Relaxed structures: In0.5625Al0.0625Ga0.375As/In0.6875Al0.3125P on InP(001)

Each layer is strained to the substrate's lattice, and an alloy is one quasirandom cell.

A superlattice of the two layers (Al8As24Ga7In33P24), relaxed in r2SCAN:
96
Lattice="8.3226 0 0 0 8.3226 0 0 0 34.5082" pbc="T T T"
Al 4.175 4.139 0.733
In 8.305 4.14 0.699
In 4.177 0.021 0.824
In 8.304 0.022 0.802
As 2.17 4.154 2.124
As 6.152 4.073 2.2
As 2.072 8.319 2.337
As 6.248 0.094 2.407
Ga 6.231 2.154 3.738
In 2.091 2.15 3.779
In 2.092 6.162 3.779
In 6.231 6.176 3.77
As 4.278 2.185 5.218
As 8.207 2.193 5.201
As 4.164 6.137 5.345
As 8.32 6.134 5.326
In 4.201 0.038 6.712
In 8.28 0.039 6.717
Ga 4.2 4.121 6.714
Ga 8.284 4.124 6.709
As 2.081 4.053 8.011
As 6.242 4.156 8.123
As 2.089 0.104 8.217
As 6.23 8.318 8.329
Ga 2.095 2.144 9.547
Ga 6.232 2.137 9.56
In 2.1 6.178 9.566
Ga 6.231 6.178 9.572
As 0.002 2.132 10.863
As 4.163 2.211 10.929
As 4.276 6.117 11.047
As 8.217 6.204 10.978
In 4.2 0.04 12.403
In 8.275 0.046 12.419
Al 4.2 4.123 12.478
In 8.281 4.125 12.538
As 2.203 4.161 13.89
As 2.081 8.318 13.892
As 6.231 0.113 14.029
As 6.113 4.044 14.026
In 2.121 2.068 15.447
Ga 6.192 2.067 15.493
In 2.127 6.249 15.455
In 6.197 6.248 15.464
As 8.234 2.083 16.853
As 0.004 6.235 16.948
As 4.242 1.966 16.985
As 4.159 6.355 17.079
In 4.171 4.133 18.45
Al 4.174 0.023 18.496
In 8.311 0.025 18.468
In 8.311 4.129 18.453
P 2.19 0.03 19.834
P 6.133 0.021 19.852
P 2.081 4.139 19.88
P 6.24 4.145 19.897
In 2.121 6.245 21.302
In 6.206 6.244 21.298
In 2.119 2.084 21.36
In 6.204 2.083 21.363
P 8.314 6.253 22.697
P 0 2.075 22.765
P 4.176 6.137 22.817
P 4.161 2.186 22.886
Al 4.178 4.188 24.196
In 8.3 4.19 24.188
In 4.182 8.298 24.185
In 8.299 8.299 24.182
P 2.189 4.27 25.52
P 6.128 4.167 25.609
P 2.078 8.219 25.582
P 6.241 8.322 25.672
In 2.117 2.089 26.871
Al 6.209 2.082 26.878
Al 2.113 6.241 26.868
Al 6.211 6.243 26.872
P 0 6.227 28.042
P 8.221 2.095 28.139
P 4.163 6.341 28.154
P 4.266 1.984 28.252
Al 4.179 8.299 29.55
In 8.307 8.295 29.548
In 4.179 4.189 29.557
In 8.306 4.189 29.562
P 2.197 8.308 30.89
P 6.126 8.295 30.92
P 2.084 4.173 30.981
P 6.24 4.183 31.014
In 2.124 2.06 32.383
In 6.202 2.058 32.389
In 2.127 6.259 32.432
In 6.204 6.26 32.443
P 0.002 2.04 33.778
P 8.32 6.281 33.834
P 4.162 2.159 33.913
P 4.174 6.162 33.97
